Relaxed point defects in CdCN2 (R-3m)

Each is one defect in a periodic cell, named by the atoms that it adds and removes. Nearby atoms may have rearranged, and its site needn't be the most stable one. Unless it was free, the lattice is the bulk crystal's, which may come from another functional.

One interstitial Cd atom (C16Cd17N32, charge +1, atomic moments summing to 0.6 μB), loosely relaxed in r2SCAN+rVV10:
65
Lattice="7.0455 -4.0677 -4.8509 0 8.1354 -4.8509 7.0455 4.0677 4.8509" pbc="T T T"
Cd 8.808 5.075 -7.459
C 5.327 3.075 -7.251
N 6.987 -0.055 -6.083
N 8.807 2.461 -6.146
N 3.454 6.075 -6.087
N 6.568 6.383 -6.133
N 11.043 6.381 -6.13
N 5.305 3.06 -6.021
Cd 7.014 1.985 -4.813
Cd 5.226 5.082 -4.814
Cd 8.808 5.098 -4.668
N 7 -2.002 -3.691
N 5.26 0.996 -3.688
N 3.494 4.058 -3.687
N 7.04 4.067 -3.704
N 10.576 4.067 -3.705
N 1.762 7.065 -3.697
N 8.808 7.142 -3.697
N 8.809 0.966 -3.63
N 5.237 7.152 -3.631
N 12.381 7.151 -3.63
C 6.71 -1.833 -2.487
C 5.263 1.044 -2.458
C 3.539 4.034 -2.458
C 7.07 4.083 -2.468
C 10.546 4.083 -2.469
C 1.762 6.712 -2.496
C 8.807 7.096 -2.462
C 1.764 1.018 -2.397
C 8.808 0.974 -2.4
C 5.245 7.143 -2.401
N 1.763 1.015 -1.159
N 8.807 0.998 -1.17
N 5.267 1.09 -1.233
N 12.347 1.089 -1.233
N 3.582 4.012 -1.233
N 7.091 4.093 -1.244
N 10.525 4.093 -1.245
N 5.266 7.128 -1.171
N 8.807 7.061 -1.238
N 7.114 10.142 -1.236
Cd 3.595 -0.044 -0.136
Cd 1.762 3.137 -0.136
Cd 5.333 3.08 -0.077
Cd 12.283 3.079 -0.076
Cd 8.808 9.097 -0.08
Cd 7.018 0.06 0.039
Cd 10.598 0.06 0.041
Cd 8.809 3.06 -0.013
Cd 3.557 6.052 0.037
Cd 7.049 6.1 -0.009
Cd 10.568 6.101 -0.011
Cd 5.345 9.15 0.038
N 3.573 2.068 1.161
N 7.042 2.076 1.161
N 10.577 2.075 1.161
N 5.312 5.064 1.164
N 8.811 5.089 1.227
N 7.077 8.127 1.164
C 7.078 2.041 2.39
C 10.537 2.041 2.39
C 3.861 2.235 2.366
C 5.308 5.111 2.393
C 7.032 8.103 2.393
Cd 6.976 4.025 4.716

One interstitial C atom (C17Cd16N32, charge +4), loosely relaxed in r2SCAN+rVV10:
65
Lattice="7.0455 -4.0677 -4.8509 0 8.1354 -4.8509 7.0455 4.0677 4.8509" pbc="T T T"
C 8.739 3.351 -7.4
C 7.45 5.962 -7.147
N 8.788 2.976 -6.269
N 10.603 6.145 -6.279
N 6.865 0.113 -6.122
N 5.242 3.074 -6.072
N 3.483 6.034 -6.051
N 7.077 6.05 -6.008
Cd 8.702 -0.513 -5.053
Cd 13.683 7.904 -5.087
Cd 3.983 7.905 -5.028
Cd 6.966 2.118 -4.864
Cd 3.523 2.007 -4.769
Cd 10.592 2.081 -4.839
Cd 5.274 4.989 -4.815
Cd 12.293 5.022 -4.832
Cd 8.785 5.11 -4.607
N 1.632 7.759 -3.786
N 5.316 0.947 -3.699
N 8.796 1.226 -3.662
N 3.457 4.083 -3.656
N 10.534 4.092 -3.658
N 12.18 7.04 -3.677
N 7.044 4.044 -3.611
N 5.484 7.007 -3.649
N 8.85 7.149 -3.601
N 7.752 -2.177 -3.518
C 3.334 9.943 -2.568
C 5.366 0.998 -2.476
C 14.034 4.112 -2.496
C 8.805 1.107 -2.433
C 3.511 4.075 -2.432
C 7.107 4.088 -2.381
C 10.481 4.11 -2.42
C 5.326 7.084 -2.431
C 8.835 7.051 -2.373
C 12.245 7.1 -2.445
C 10.587 10.148 -2.438
C 1.949 0.921 -1.831
N 8.814 1.02 -1.211
N 5.423 1.068 -1.245
N 12.224 1.102 -1.239
N 3.576 4.07 -1.196
N 7.155 4.136 -1.153
N 10.441 4.122 -1.197
N 5.198 7.145 -1.213
N 7.037 10.03 -1.238
N 8.813 6.964 -1.146
N 1.428 1.246 -0.692
Cd 5.343 3.093 -0.129
Cd 12.235 3.098 -0.127
Cd 6.967 6.139 -0.057
Cd 8.803 9.058 -0.121
Cd 7.15 0.047 0.042
Cd 10.502 0.032 -0.011
Cd 8.814 3.06 0.076
C 1.744 1.055 0.728
N 3.101 1.555 1.043
N 7.092 8.126 1.133
N 10.636 2.048 1.193
N 6.978 2.089 1.161
N 5.309 5.055 1.156
N 9.217 4.846 1.857
C 7.006 1.998 2.384
C 5.253 5.111 2.379

One interstitial C atom (C17Cd16N32, charge +3, atomic moments summing to 0.6 μB), loosely relaxed in r2SCAN+rVV10:
65
Lattice="7.0455 -4.0677 -4.8509 0 8.1354 -4.8509 7.0455 4.0677 4.8509" pbc="T T T"
C 8.781 3.397 -7.381
C 10.294 5.938 -7.387
C 7.384 5.938 -7.128
N 8.817 3.035 -6.24
N 10.581 6.113 -6.237
N 6.852 0.151 -6.136
N 5.246 3.049 -6.073
N 3.542 5.875 -6.095
N 7.076 6.066 -5.975
Cd 8.721 -0.551 -5.123
Cd 6.992 2.13 -4.877
Cd 5.284 4.999 -4.804
Cd 7.124 8.171 -4.798
Cd 3.502 1.97 -4.684
Cd 8.813 5.093 -4.623
N 1.69 7.783 -3.767
N 5.357 0.946 -3.696
N 8.804 1.192 -3.682
N 3.464 4.078 -3.667
N 12.206 7.046 -3.684
N 5.317 7.099 -3.702
N 7.053 4.069 -3.605
N 10.562 4.082 -3.637
N 8.82 7.126 -3.599
N 7.594 -2.255 -3.517
C 5.436 1.019 -2.474
C 12.25 1.037 -2.5
C 14.027 4.137 -2.506
C 5.267 7.125 -2.47
C 10.63 10.035 -2.471
C 7.024 10.131 -2.453
C 8.798 1.096 -2.446
C 3.54 4.097 -2.444
C 7.125 4.089 -2.371
C 10.505 4.103 -2.398
C 8.83 7.031 -2.367
C 12.261 7.088 -2.447
C 2.154 0.797 -1.7
N 12.139 1.106 -1.276
N 8.795 1.03 -1.223
N 5.498 1.092 -1.247
N 3.622 4.115 -1.213
N 10.464 4.116 -1.175
N 5.248 7.134 -1.242
N 7.054 10.042 -1.223
N 7.179 4.112 -1.146
N 8.83 6.949 -1.143
N 1.36 1.275 -0.696
Cd 3.844 -0.19 -0.36
Cd 13.691 -0.173 -0.278
Cd 5.351 3.077 -0.121
Cd 12.282 3.08 -0.11
Cd 8.812 9.052 -0.129
Cd 10.475 0.001 -0.028
Cd 7.017 6.109 0.01
Cd 3.556 6.159 -0.004
Cd 5.258 9.095 -0.004
Cd 8.842 3.094 0.166
C 1.674 1.094 0.732
N 2.986 1.718 1.074
N 5.305 5.041 1.129
N 7.097 8.13 1.125
N 10.668 2.008 1.159
N 6.999 2.082 1.176
N 9.167 4.876 1.897

N in place of one Cd atom (C16Cd15N33, charge +1), loosely relaxed in r2SCAN+rVV10:
64
Lattice="7.0455 -4.0677 -4.8509 0 8.1354 -4.8509 7.0455 4.0677 4.8509" pbc="T T T"
C 5.698 3.286 -7.539
N 5.413 3.319 -6.391
N 7.007 0.031 -6.09
N 8.789 3.011 -5.951
N 3.45 6.038 -6.04
N 7.048 6.061 -5.991
N 10.594 6.076 -5.987
Cd 8.728 -1.152 -4.842
Cd 10.511 1.938 -4.844
Cd 3.503 2 -4.797
Cd 7.084 1.977 -4.797
Cd 8.748 5.052 -4.847
Cd 5.288 5.171 -4.816
N 13.651 7.412 -4.846
Cd 3.432 8.117 -4.846
Cd 1.829 4.995 -4.732
N 12.854 6.935 -3.911
N 5.298 1.041 -3.662
N 3.669 3.978 -3.681
N 6.974 4.016 -3.65
N 8.824 7.147 -3.651
N 5.308 7.226 -3.69
N 6.991 -1.921 -3.592
N 8.805 0.895 -3.598
N 10.469 4.017 -3.6
N 1.976 6.9 -3.541
C 1.812 1.023 -2.453
C 12.163 1.037 -2.498
C 14.061 4.087 -2.464
C 5.304 7.121 -2.465
C 7.022 -1.993 -2.382
C 5.299 1.049 -2.429
C 8.716 1.001 -2.384
C 3.551 3.988 -2.45
C 6.997 3.995 -2.42
C 10.557 4.082 -2.377
C 8.832 7.156 -2.42
C 10.518 10.093 -2.419
C 3.57 10.154 -2.375
C 1.857 6.989 -2.336
N 12.019 1.081 -1.291
N 1.884 1.026 -1.242
N 5.286 1.034 -1.197
N 8.64 1.101 -1.152
N 3.42 4.004 -1.234
N 7.025 3.98 -1.19
N 10.636 4.13 -1.151
N 5.291 6.997 -1.244
N 8.828 7.144 -1.189
N 6.658 10.528 -0.911
Cd 10.44 0.02 -0.104
Cd 7.019 -0.039 -0.049
Cd 12.355 2.96 0.006
Cd 5.216 3.057 -0.044
Cd 8.875 3.104 -0.016
Cd 7.05 6.031 0.006
Cd 5.131 8.87 0.003
N 5.26 5.064 1.12
N 7.024 8.135 1.148
N 10.544 1.949 1.203
N 8.778 5.077 1.157
N 3.58 2.027 1.251
N 7.179 2.331 1.549
C 7.029 2.533 2.704

N in place of one Cd atom (C16Cd15N33, charge -1), loosely relaxed in r2SCAN+rVV10:
64
Lattice="7.0455 -4.0677 -4.8509 0 8.1354 -4.8509 7.0455 4.0677 4.8509" pbc="T T T"
C 7.049 -0.047 -7.235
C 10.606 6.115 -7.166
N 5.162 2.76 -6.428
N 7.028 -0.011 -6.008
N 8.716 3.059 -5.958
N 3.553 6.037 -6.031
N 7.015 6.043 -5.923
N 10.63 6.14 -5.929
Cd 10.539 2.018 -4.857
Cd 8.791 -1.033 -4.792
Cd 7.015 1.987 -4.838
Cd 5.248 5.115 -4.78
Cd 8.79 5.059 -4.823
N 0.159 7.935 -4.806
Cd 3.482 8.12 -4.824
Cd 7.015 8.117 -4.81
Cd 12.309 5.09 -4.693
N 13.327 8.27 -4.281
N 5.223 1.086 -3.666
N 3.572 3.967 -3.692
N 6.947 4.001 -3.693
N 8.835 1.032 -3.639
N 10.479 4.003 -3.582
N 8.869 7.108 -3.632
N 5.312 7.164 -3.589
N 7.015 -1.505 -3.454
N 2.179 6.823 -3.485
C 12.133 6.51 -2.709
C 12.123 1.106 -2.52
C 3.543 4.014 -2.457
C 6.971 4.022 -2.458
C 5.244 1.037 -2.433
C 8.751 1.028 -2.415
C 1.85 1.086 -2.432
C 10.454 4.009 -2.354
C 5.265 7.145 -2.359
C 8.828 7.087 -2.403
C 6.982 9.954 -2.442
C 10.576 10.094 -2.407
C 7.014 -1.814 -2.286
C 1.909 6.984 -2.317
N 11.891 1.276 -1.343
N 6.972 9.729 -1.252
N 5.266 0.979 -1.208
N 8.669 1.022 -1.189
N 2.075 1.219 -1.247
N 3.504 4.067 -1.234
N 7.006 4.052 -1.237
N 8.784 7.062 -1.177
N 10.455 4.038 -1.126
N 5.217 7.124 -1.133
Cd 10.498 0.051 -0.045
Cd 5.25 3 0.006
Cd 12.295 3.045 0.035
Cd 10.473 6.036 0.033
Cd 7.005 6.072 0.007
Cd 8.778 9.127 0.008
Cd 8.733 3.031 0.069
N 5.273 5.024 1.115
N 6.994 2.011 1.18
N 10.541 1.965 1.216
N 8.701 5.034 1.199
N 7.053 8.067 1.241
N 3.514 2.017 1.313

N in place of one Cd atom (C16Cd15N33, charge -3), loosely relaxed in r2SCAN+rVV10:
64
Lattice="7.0455 -4.0677 -4.8509 0 8.1354 -4.8509 7.0455 4.0677 4.8509" pbc="T T T"
C 10.663 6.16 -7.141
N 7.065 -0.008 -6.045
N 5.262 3.039 -5.993
N 3.532 6.122 -6.046
N 8.753 3.043 -5.877
N 7.004 6.066 -5.879
N 10.548 6.089 -5.915
Cd 8.788 5.079 -4.853
Cd 6.995 2 -4.837
Cd 10.557 1.999 -4.832
Cd 5.227 5.058 -4.833
Cd 12.373 5.144 -4.816
Cd 7.01 8.145 -4.829
Cd 10.633 8.145 -4.817
Cd 8.767 -1.063 -4.694
Cd 3.469 8.123 -4.692
N 7.036 4.065 -3.706
N 10.588 4.065 -3.703
N 8.813 7.134 -3.705
N 8.807 1.004 -3.631
N 5.232 1.076 -3.642
N 3.55 3.991 -3.644
N 5.274 7.131 -3.633
N 12.238 7.076 -3.593
N 6.853 -1.528 -3.408
N 2.117 6.699 -3.402
C 12.245 1.061 -2.469
C 6.959 4.021 -2.483
C 10.624 4.039 -2.475
C 8.808 7.186 -2.478
C 7.041 10.083 -2.472
C 5.223 1.023 -2.415
C 8.789 1.003 -2.405
C 3.496 4.013 -2.417
C 5.264 7.116 -2.407
C 12.272 7.091 -2.382
C 6.912 -1.82 -2.245
C 1.885 6.902 -2.242
N 1.52 0.876 -1.64
N 12.138 1.104 -1.262
N 6.902 3.99 -1.263
N 10.643 4.02 -1.251
N 8.802 7.221 -1.255
N 7.026 9.979 -1.264
N 5.213 0.969 -1.186
N 8.773 0.998 -1.179
N 3.442 4.035 -1.188
N 5.252 7.105 -1.181
N 1.582 0.913 -0.344
Cd 8.781 3.018 -0.094
Cd 7.002 6.105 -0.09
Cd 5.266 3.046 -0.005
Cd 12.325 3.009 -0.026
Cd 10.538 6.09 -0.041
Cd 8.77 9.175 -0.022
N 8.746 5.052 0.764
N 7.054 2.042 1.141
N 5.294 5.091 1.145
N 10.506 2.047 1.201
N 7.024 8.086 1.201
N 3.703 2.146 1.35
C 8.638 4.992 2.041
C 10.541 2.055 2.43
C 7.047 8.104 2.43

N in place of one Cd atom (C16Cd15N33, charge -5), relaxed in r2SCAN+rVV10:
64
Lattice="7.0455 -4.0677 -4.8509 0 8.1354 -4.8509 7.0455 4.0677 4.8509" pbc="T T T"
C 7.02 0.443 -7.351
C 3.596 6.016 -7.295
C 10.498 6.019 -7.293
N 6.966 0.613 -6.168
N 3.548 5.963 -6.072
N 10.553 5.962 -6.071
N 5.252 3.114 -6.001
N 8.832 3.094 -5.999
N 7.056 6 -5.955
Cd 5.298 5.07 -4.84
Cd 8.808 5.062 -4.848
Cd 7.049 2.146 -4.664
Cd 3.59 8.002 -4.72
Cd 10.521 8.001 -4.72
Cd 7.047 8.066 -4.748
N 3.511 4.081 -3.659
N 10.591 4.071 -3.66
N 8.858 1.264 -3.554
N 7.058 4.197 -3.634
N 1.928 6.991 -3.587
N 12.174 6.983 -3.587
N 5.325 7.062 -3.618
N 8.784 7.062 -3.625
N 5.239 1.302 -3.532
N 7.027 -1.061 -3.307
C 2.343 0.732 -2.708
C 11.759 0.738 -2.705
C 8.752 1.096 -2.354
C 3.44 4.019 -2.436
C 7.052 4.041 -2.405
C 10.651 4.014 -2.436
C 1.854 7.082 -2.378
C 5.247 7.096 -2.38
C 8.854 7.097 -2.386
C 12.239 7.09 -2.378
C 7.053 10.112 -2.432
C 7.041 -1.632 -2.25
C 5.342 1.113 -2.336
N 2.702 0.746 -1.58
N 11.388 0.762 -1.581
N 7.046 3.872 -1.209
N 3.359 3.952 -1.211
N 10.72 3.953 -1.211
N 5.172 7.137 -1.175
N 8.921 7.137 -1.181
N 7.052 10.032 -1.222
N 5.437 0.937 -1.12
N 8.656 0.94 -1.136
Cd 1.588 2.689 -0.234
Cd 12.503 2.699 -0.243
Cd 5.253 2.953 -0.07
Cd 8.842 2.957 -0.071
Cd 3.494 6.045 -0.078
Cd 10.611 6.048 -0.078
Cd 5.344 9.148 -0.02
Cd 8.765 9.151 -0.02
N 5.158 4.921 0.973
N 8.949 4.922 0.968
N 3.413 2 1.181
N 7.052 2.044 1.183
N 10.675 1.994 1.179
N 7.06 8.195 1.157
Cd 7.057 5.945 1.643
N 7.044 5.67 3.75

N in place of one Cd atom (C16Cd15N33, charge -2, atomic moments summing to 0.7 μB), loosely relaxed in r2SCAN+rVV10:
64
Lattice="7.0455 -4.0677 -4.8509 0 8.1354 -4.8509 7.0455 4.0677 4.8509" pbc="T T T"
C 10.627 6.139 -7.19
N 7.062 -0.002 -6.037
N 5.264 3.04 -6.007
N 3.528 6.119 -6.036
N 10.567 6.101 -5.962
N 8.781 3.031 -5.885
N 7.014 6.094 -5.888
Cd 8.797 5.08 -4.87
Cd 6.994 2.017 -4.849
Cd 10.558 2.02 -4.829
Cd 5.243 5.053 -4.848
Cd 12.38 5.166 -4.82
Cd 7.023 8.138 -4.827
Cd 10.66 8.142 -4.821
Cd 8.754 -0.963 -4.672
Cd 3.539 8.066 -4.67
N 7.029 4.061 -3.666
N 10.606 4.09 -3.68
N 8.846 7.144 -3.68
N 5.211 1.065 -3.648
N 8.802 1.069 -3.624
N 3.524 3.985 -3.648
N 5.324 7.094 -3.623
N 12.269 7.089 -3.611
N 6.884 -1.58 -3.438
N 2.076 6.752 -3.433
C 12.225 1.078 -2.488
C 10.612 4.071 -2.455
C 8.832 7.16 -2.455
C 7.046 10.055 -2.488
C 5.202 1.018 -2.42
C 8.796 1.01 -2.399
C 3.48 4.001 -2.42
C 6.986 4.035 -2.443
C 5.269 7.117 -2.398
C 12.289 7.098 -2.399
C 6.939 -1.828 -2.259
C 1.885 6.925 -2.256
N 1.324 0.76 -1.613
N 12.128 1.133 -1.28
N 7.046 9.944 -1.28
N 5.197 0.974 -1.189
N 8.794 0.95 -1.175
N 3.439 4.019 -1.189
N 6.956 4.018 -1.217
N 10.608 4.054 -1.226
N 5.214 7.143 -1.173
N 8.815 7.166 -1.226
N 1.678 0.971 -0.4
Cd 8.801 2.976 -0.092
Cd 6.975 6.137 -0.091
Cd 10.567 6.102 -0.073
Cd 5.265 3.043 0.014
Cd 12.312 3.016 -0.013
Cd 8.767 9.161 -0.011
N 8.739 5.049 0.838
N 7.044 2.027 1.125
N 5.272 5.092 1.125
N 10.502 2.048 1.209
N 7.024 8.08 1.208
N 3.627 2.1 1.29
C 8.595 4.966 2.066
C 10.537 2.055 2.437
C 7.047 8.103 2.436

N in place of one Cd atom (C16Cd15N33, charge -4, atomic moments summing to 0.7 μB), loosely relaxed in r2SCAN+rVV10:
64
Lattice="7.0455 -4.0677 -4.8509 0 8.1354 -4.8509 7.0455 4.0677 4.8509" pbc="T T T"
C 7.035 0.586 -7.613
C 3.591 6.049 -7.288
C 10.504 6.048 -7.291
C 7.049 6.036 -7.128
N 7.011 0.95 -6.49
N 3.601 6.009 -6.064
N 10.491 6.008 -6.067
N 5.211 3.139 -5.915
N 8.878 3.125 -5.913
N 7.048 6.103 -5.88
Cd 3.569 1.96 -4.848
Cd 10.526 1.959 -4.846
Cd 5.309 5.073 -4.768
Cd 8.789 5.074 -4.77
Cd 7.049 8.119 -4.819
Cd 7.05 2.118 -4.698
Cd 3.632 8.032 -4.703
Cd 10.459 8.029 -4.704
N 5.347 0.864 -3.664
N 8.752 0.864 -3.666
N 3.521 4.02 -3.649
N 10.577 4.022 -3.65
N 5.357 7.083 -3.602
N 8.738 7.083 -3.601
N 7.051 -2.175 -3.479
N 7.047 4.05 -3.538
N 2.076 6.907 -3.484
N 12.024 6.915 -3.487
C 2.118 0.744 -2.469
C 11.978 0.749 -2.473
C 5.346 0.931 -2.437
C 8.748 0.931 -2.438
C 3.489 4.01 -2.424
C 10.608 4.009 -2.425
C 5.257 7.098 -2.362
C 8.834 7.095 -2.361
C 7.047 4.082 -2.3
C 1.942 7.056 -2.289
C 12.152 7.067 -2.291
N 0.004 2.53 -1.512
N 2.22 0.661 -1.281
N 11.867 0.668 -1.287
N 7.049 10.179 -1.326
N 5.347 1.003 -1.209
N 8.743 1.003 -1.211
N 3.457 3.989 -1.195
N 10.64 3.985 -1.196
N 5.16 7.124 -1.156
N 8.928 7.117 -1.154
N 7.048 4.12 -1.086
Cd 1.646 2.794 -0.132
Cd 12.458 2.791 -0.134
Cd 5.256 3.024 -0.05
Cd 8.838 3.025 -0.05
Cd 5.292 9.249 -0.111
Cd 8.804 9.238 -0.111
N 7.049 8.308 0.896
N 7.049 2.021 1.07
N 5.131 4.964 1.147
Cd 7.054 6.129 1.102
N 3.485 2.016 1.182
N 10.613 2.018 1.185
N 8.973 4.961 1.151
C 7.049 2.031 2.315

Cd in place of one N atom (C16Cd17N31, charge +1), loosely relaxed in r2SCAN+rVV10:
64
Lattice="7.0455 -4.0677 -4.8509 0 8.1354 -4.8509 7.0455 4.0677 4.8509" pbc="T T T"
C 7.046 0.047 -7.244
C 5.345 3.108 -7.222
C 8.748 3.108 -7.222
N 3.465 6.169 -6.065
N 10.626 6.169 -6.067
N 7.045 0.03 -6.014
N 5.356 3.109 -5.99
N 8.734 3.108 -5.99
N 7.045 6.133 -6.01
Cd 7.045 -4.024 -4.868
Cd 5.203 5.196 -4.947
Cd 8.883 5.192 -4.943
Cd 7.045 1.969 -4.844
Cd 3.53 2.054 -4.824
Cd 10.56 2.056 -4.823
Cd 1.766 5.177 -4.786
Cd 12.327 5.174 -4.784
N 3.6 4.135 -3.662
N 10.492 4.134 -3.663
N 7.047 -2.01 -3.624
N 5.149 0.933 -3.64
N 8.944 0.932 -3.64
N 1.724 7.175 -3.601
N 12.371 7.174 -3.601
N 5.168 7.272 -3.628
N 8.924 7.27 -3.627
C 7.046 2.949 -2.776
Cd 7.044 5.448 -2.659
C 7.045 -2.01 -2.403
C 5.146 0.892 -2.411
C 8.946 0.891 -2.412
C 3.613 4.112 -2.43
C 10.479 4.111 -2.432
C 5.095 7.339 -2.403
C 8.995 7.339 -2.402
N 7.045 2.952 -1.599
N 1.703 1.081 -1.269
N 12.386 1.081 -1.269
N 5.186 0.895 -1.185
N 8.904 0.893 -1.185
N 3.615 4.088 -1.202
N 10.474 4.087 -1.204
N 5.136 7.299 -1.171
N 8.954 7.3 -1.171
N 7.044 10.209 -1.17
Cd 3.419 0.047 -0.024
Cd 7.045 0.076 -0.019
Cd 10.674 0.052 -0.02
Cd 5.272 2.993 0.019
Cd 8.823 2.991 0.021
Cd 1.777 3.075 -0.043
Cd 12.311 3.073 -0.042
Cd 7.045 6.259 0.002
N 5.373 5.077 1.119
N 8.72 5.078 1.119
N 3.493 2.054 1.181
N 7.046 2.064 1.22
N 10.602 2.053 1.183
N 7.048 8.201 1.229
C 3.536 2.078 2.407
C 10.557 2.078 2.409
C 5.364 5.112 2.354
C 8.728 5.112 2.354
C 7.045 2.066 2.454

Cd in place of one N atom (C16Cd17N31, charge +3), loosely relaxed in r2SCAN+rVV10:
64
Lattice="7.0455 -4.0677 -4.8509 0 8.1354 -4.8509 7.0455 4.0677 4.8509" pbc="T T T"
C 7.045 0.016 -7.191
C 5.317 3.04 -7.248
C 8.775 3.04 -7.25
C 7.047 6.022 -7.119
N 3.323 6.243 -6.114
N 10.767 6.242 -6.115
N 7.045 -0.057 -5.966
N 5.345 2.995 -6.009
N 8.744 2.995 -6.011
N 7.046 5.991 -5.867
Cd 4.904 5.03 -5.22
Cd 9.188 5.03 -5.222
Cd 7.045 -4.041 -4.849
Cd 5.284 -1.001 -4.843
Cd 8.807 -1 -4.844
Cd 3.519 2 -4.785
Cd 7.046 1.969 -4.829
Cd 10.572 1.997 -4.785
Cd 1.706 5.134 -4.784
Cd 12.386 5.135 -4.783
N 3.546 4.097 -3.676
N 10.548 4.097 -3.678
N 5.292 1.039 -3.633
N 8.801 1.039 -3.632
Cd 7.046 5.645 -3.567
N 5.309 7.074 -3.592
N 8.786 7.073 -3.593
N 1.774 7.159 -3.62
N 12.321 7.159 -3.619
N 7.047 -2.052 -3.483
C 7.046 3.747 -2.641
C 5.267 1.006 -2.406
C 8.824 1.006 -2.405
C 3.573 4.105 -2.441
C 10.519 4.105 -2.442
C 5.268 7.132 -2.346
C 8.824 7.13 -2.347
N 7.045 3.584 -1.478
N 5.245 0.99 -1.176
N 8.844 0.989 -1.175
N 1.712 1.066 -1.211
N 12.378 1.067 -1.209
N 3.578 4.091 -1.215
N 10.512 4.091 -1.216
N 7.045 10.187 -1.179
N 5.273 7.152 -1.124
N 8.816 7.15 -1.125
Cd 7.045 0.182 -0.072
Cd 3.477 0.038 -0.012
Cd 10.613 0.038 -0.011
Cd 5.24 3.041 0.041
Cd 8.851 3.039 0.04
Cd 7.045 6.227 0.21
N 3.491 2.036 1.147
N 10.601 2.037 1.148
N 7.046 2.101 1.212
N 5.343 5.067 1.179
N 8.749 5.066 1.177
N 7.046 8.226 1.285
C 3.604 2.107 2.362
C 7.045 2.07 2.446
C 10.487 2.107 2.363
C 5.343 5.099 2.418
C 8.748 5.097 2.416

Cd in place of one N atom (C16Cd17N31, charge -1), loosely relaxed in r2SCAN+rVV10:
64
Lattice="7.0455 -4.0677 -4.8509 0 8.1354 -4.8509 7.0455 4.0677 4.8509" pbc="T T T"
C 5.358 3.004 -7.24
C 8.732 3.004 -7.241
C 3.629 6.124 -7.216
C 10.463 6.124 -7.216
N 7.044 6.569 -6.271
N 7.044 -0.033 -6.1
N 5.423 3.002 -6.018
N 8.667 3.002 -6.019
N 3.708 6.138 -5.989
N 10.381 6.137 -5.989
Cd 5.539 5.119 -4.911
Cd 8.553 5.116 -4.914
Cd 7.048 1.887 -4.801
Cd 3.587 2.06 -4.817
Cd 10.505 2.062 -4.818
Cd 1.856 5.136 -4.799
Cd 12.233 5.131 -4.803
Cd 3.487 8.136 -4.81
Cd 10.603 8.136 -4.811
N 7.046 -2.061 -3.823
N 5.159 0.851 -3.617
N 8.935 0.851 -3.615
N 3.707 4.129 -3.617
N 10.384 4.129 -3.616
N 1.751 7.095 -3.623
N 12.341 7.094 -3.622
N 5.31 7.368 -3.627
N 8.782 7.367 -3.625
C 7.047 2.891 -2.792
C 7.045 -1.797 -2.611
Cd 7.043 5.452 -2.59
C 5.124 0.927 -2.391
C 8.968 0.926 -2.389
C 3.628 4.097 -2.396
C 10.464 4.098 -2.395
C 5.007 7.437 -2.435
C 9.085 7.437 -2.433
N 7.048 3.044 -1.619
N 1.758 0.952 -1.224
N 5.123 1.044 -1.172
N 8.966 1.042 -1.17
N 12.33 0.951 -1.224
N 3.542 4.074 -1.164
N 10.55 4.075 -1.163
N 4.745 7.451 -1.244
N 9.347 7.452 -1.242
N 7.044 10.137 -1.186
Cd 1.788 2.996 -0.064
Cd 12.303 2.995 -0.065
Cd 7.046 6.147 -0.081
Cd 7.045 0.195 -0.004
Cd 5.239 3.079 0.037
Cd 8.855 3.077 0.036
Cd 7.046 12.176 0.007
N 7.046 8.153 1.141
N 7.047 2.219 1.215
N 5.258 5.123 1.171
N 8.836 5.124 1.171
N 3.505 2.035 1.26
N 10.589 2.033 1.259
C 7.046 2.109 2.445
C 5.268 5.069 2.399
C 8.823 5.07 2.399
C 7.045 8.131 2.373

Cd in place of one N atom (C16Cd17N31, charge -3), loosely relaxed in r2SCAN+rVV10:
64
Lattice="7.0455 -4.0677 -4.8509 0 8.1354 -4.8509 7.0455 4.0677 4.8509" pbc="T T T"
N 7.043 6.451 -6.19
N 7.046 -0.011 -6.111
N 5.344 2.893 -6.063
N 8.746 2.898 -6.063
N 3.527 6.203 -5.987
N 10.559 6.199 -5.986
Cd 7.048 1.994 -4.855
Cd 7.046 -4.049 -4.848
Cd 1.778 5.142 -4.8
Cd 12.313 5.141 -4.803
Cd 5.268 5.107 -4.697
Cd 8.834 5.104 -4.712
N 7.049 -2.041 -3.768
N 5.169 0.922 -3.665
N 8.927 0.922 -3.665
N 1.731 7.132 -3.662
N 12.363 7.132 -3.662
N 5.28 7.753 -3.602
N 8.808 7.755 -3.601
N 3.207 3.853 -3.507
N 10.881 3.856 -3.508
C 7.05 2.86 -2.829
Cd 7.027 5.277 -2.745
C 7.046 -1.842 -2.535
C 3.56 -1.943 -2.364
C 10.53 -1.945 -2.364
C 8.985 0.95 -2.441
C 5.108 0.952 -2.441
C 1.713 7.039 -2.428
C 12.379 7.035 -2.428
C 5.069 7.611 -2.412
C 9.019 7.611 -2.412
C 3.365 3.929 -2.311
C 10.726 3.928 -2.311
N 7.048 2.922 -1.645
N 1.724 1.016 -1.233
N 5.095 1.024 -1.22
N 8.994 1.019 -1.219
N 12.364 1.016 -1.232
N 4.895 7.416 -1.217
N 9.195 7.415 -1.217
N 7.046 10.193 -1.213
N 3.539 4.031 -1.09
N 10.554 4.027 -1.09
Cd 7.046 6.105 -0.223
Cd 3.443 0.058 0.027
Cd 7.045 0.131 -0.041
Cd 10.647 0.056 0.027
Cd 1.742 3.035 -0.017
Cd 5.257 3.032 -0.009
Cd 8.835 3.027 -0.009
Cd 12.354 3.032 -0.018
Cd 3.549 6.085 -0.032
Cd 10.541 6.084 -0.031
N 7.045 8.103 1.132
N 7.048 2.258 1.191
N 5.293 5.033 1.165
N 8.8 5.027 1.165
N 3.461 2.108 1.26
N 10.635 2.107 1.259
C 7.047 2.156 2.415
C 5.302 5.057 2.386
C 8.788 5.054 2.386
C 7.046 8.113 2.36
